Relaxed structures: Fm-3m BaF2(110) on Fm-3m ZrO2(110)

2 cells of BaF2(110) on 3 of ZrO2(110), with [001] along [1-1-2]; the film is strained by +1.1% and +1.1% in the plane and −0.8% along its normal. The learned potential PET-MAD placed the film on the substrate, for up to three pairs of terminations. DFT then relaxed up to 6 Å on each side of the interface, with the rest of the substrate held and the rest of the film rigid, and the same atoms of each slab alone.

The interface (18 Ba, 36 F, 66 O and 33 Zr atoms), relaxed in r2SCAN+rVV10:
153
Lattice="3.5926 5.0807 0 -7.1852 5.0807 0 0 0 51.2" pbc="T T F"
O -5.389 3.863 6.788
O -1.797 3.863 6.788
O 1.796 3.863 6.788
O -5.389 6.308 6.788
O -1.796 6.308 6.788
O 1.797 6.308 6.788
Zr -3.592 5.079 7.052
Zr 0.001 5.079 7.052
Zr -3.592 10.16 7.052
Zr -1.795 2.539 8.442
Zr -5.387 7.62 8.442
Zr -1.795 7.62 8.442
O 0.001 1.272 8.625
O -3.591 3.796 8.624
O 0.002 3.796 8.624
O -3.592 6.353 8.625
O 0.001 6.353 8.625
O -3.591 8.877 8.624
O -1.796 1.271 10.419
O -5.389 3.819 10.419
O -1.796 3.819 10.419
O 1.797 3.819 10.419
O -5.388 6.352 10.419
O -1.796 6.352 10.419
Zr 0 0 10.492
Zr -3.593 5.081 10.492
Zr 0 5.081 10.492
O 0 1.27 12.207
Zr -1.796 2.54 12.207
Zr 1.796 2.54 12.207
O -3.593 3.81 12.207
O 0 3.81 12.207
O -3.593 6.351 12.207
O 0 6.351 12.207
Zr -1.796 7.621 12.207
O -3.593 8.891 12.207
Zr 0 0 14.004
O -1.796 1.27 14.004
O -5.389 3.811 14.004
O -1.796 3.811 14.004
O 1.796 3.81 14.004
Zr -3.593 5.081 14.004
Zr 0 5.081 14.004
O -5.389 6.351 14.004
O -1.796 6.351 14.004
O 0 1.27 15.8
Zr -1.796 2.54 15.8
Zr 1.796 2.54 15.8
O -3.593 3.81 15.8
O 0 3.81 15.8
O -3.593 6.351 15.8
O 0 6.351 15.8
Zr -1.796 7.621 15.8
O -3.593 8.891 15.8
Zr 0 0 17.596
O -1.796 1.27 17.596
O -5.389 3.811 17.596
O -1.796 3.811 17.596
O 1.796 3.81 17.596
Zr -3.593 5.081 17.596
Zr 0 5.081 17.596
O -5.389 6.351 17.596
O -1.796 6.351 17.596
O 0 1.27 19.392
Zr -1.796 2.54 19.392
Zr 1.796 2.54 19.392
O -3.593 3.81 19.392
O 0 3.81 19.392
O -3.593 6.351 19.392
O 0 6.351 19.392
Zr -1.796 7.621 19.392
O -3.593 8.891 19.392
Zr -3.587 5.044 21.124
Zr -0.006 5.06 21.131
Zr -3.592 10.142 21.14
O -1.782 3.59 21.214
O 1.775 3.599 21.208
O -5.382 6.142 21.191
O -1.8 6.126 21.166
O 1.793 6.128 21.161
O -1.787 8.678 21.217
O -0.017 1.446 22.986
O -3.568 3.984 22.991
O -0.002 3.993 23.027
O -3.587 6.543 23.018
O 0.009 6.555 22.996
O -3.608 9.042 22.979
Zr 1.779 2.612 23.104
Zr -1.787 2.634 23.162
Zr -1.787 7.712 23.181
Zr -0.037 0.056 24.633
Zr -3.62 5.206 24.596
Zr 0.046 5.234 24.634
O 1.823 3.793 24.843
O -5.378 3.853 24.808
O -5.431 6.317 24.785
O -1.768 6.296 24.849
O 1.805 6.329 24.808
O -1.822 3.832 24.888
F -0.087 0.156 26.777
F 0.321 4.987 26.798
F -3.783 5.421 26.792
Ba -5.539 7.345 27.102
Ba -1.872 3.927 27.437
F -0.194 2.713 28.83
F -1.12 5.603 29.262
Ba 1.913 5.567 29.26
F -4.399 8.158 29.293
F -6.125 5.452 29.351
Ba -1.852 8.108 29.403
F -2.921 2.817 29.479
F 0.926 4.335 31.408
Ba -5.441 6.845 31.424
F -0.913 1.704 31.493
F -4.482 4.285 31.477
Ba -1.762 4.251 31.46
F -2.727 6.823 31.46
F -2.711 2.999 33.626
F -6.303 5.54 33.626
Ba 1.786 5.547 33.625
F -0.903 5.556 33.625
F -4.496 8.097 33.625
Ba -1.806 8.087 33.625
F -0.903 1.746 35.783
F -4.496 4.286 35.783
Ba -1.806 4.277 35.783
F 0.882 4.269 35.784
Ba -5.399 6.817 35.783
F -2.711 6.81 35.784
F -2.711 2.999 37.942
F -6.303 5.54 37.942
Ba 1.786 5.547 37.941
F -0.903 5.556 37.942
F -4.496 8.097 37.942
Ba -1.806 8.087 37.941
F -0.905 1.744 40.12
F -4.498 4.284 40.12
Ba -1.807 4.277 40.087
F 0.886 4.276 40.12
Ba -5.4 6.817 40.087
F -2.707 6.816 40.12
F -2.704 3.008 42.265
F -6.297 5.548 42.265
F -0.908 5.549 42.263
Ba 1.786 5.546 42.35
F -4.5 8.089 42.263
Ba -1.806 8.087 42.35
Ba -1.806 4.275 44.296
Ba -5.399 6.816 44.296
F -0.833 1.841 44.385
F 0.812 4.166 44.373
F -4.426 4.381 44.385
F -2.781 6.707 44.373

The strained slab of Fm-3m BaF2(110) alone (18 Ba and 36 F atoms), relaxed in r2SCAN+rVV10:
54
Lattice="3.5926 5.0807 0 -7.1852 5.0807 0 0 0 30.24" pbc="T T F"
F -0.836 1.852 6.52
F 0.809 4.181 6.528
F -4.427 4.395 6.516
F -2.782 6.721 6.532
Ba -1.808 4.291 6.607
Ba -5.403 6.829 6.606
F -2.706 3.023 8.639
F -6.301 5.559 8.638
F -0.907 5.565 8.64
Ba 1.784 5.559 8.553
F -4.503 8.101 8.644
Ba -1.808 8.101 8.552
F -0.904 1.759 10.788
F -4.498 4.299 10.789
Ba -1.806 4.29 10.82
F 0.886 4.291 10.788
Ba -5.398 6.832 10.82
F -2.706 6.831 10.788
F -2.71 3.014 12.965
F -6.302 5.554 12.965
F -0.902 5.571 12.965
Ba 1.787 5.561 12.964
F -4.495 8.111 12.965
Ba -1.805 8.102 12.964
F -0.902 1.76 15.123
F -4.495 4.301 15.123
Ba -1.805 4.291 15.122
F 0.883 4.284 15.123
Ba -5.398 6.831 15.122
F -2.71 6.824 15.123
F -2.71 3.014 17.281
F -6.302 5.554 17.281
F -0.902 5.571 17.281
Ba 1.787 5.561 17.28
F -4.495 8.111 17.281
Ba -1.805 8.102 17.28
Ba -1.806 4.292 19.426
Ba -5.399 6.832 19.426
F -0.904 1.758 19.46
F -4.497 4.298 19.46
F 0.887 4.29 19.459
F -2.706 6.83 19.459
F -2.703 3.023 21.604
F -6.296 5.563 21.604
F -0.907 5.563 21.602
F -4.499 8.104 21.602
Ba 1.787 5.561 21.689
Ba -1.805 8.101 21.689
Ba -1.805 4.29 23.635
Ba -5.398 6.83 23.635
F -0.832 1.855 23.724
F 0.813 4.181 23.712
F -4.425 4.396 23.724
F -2.78 6.721 23.712
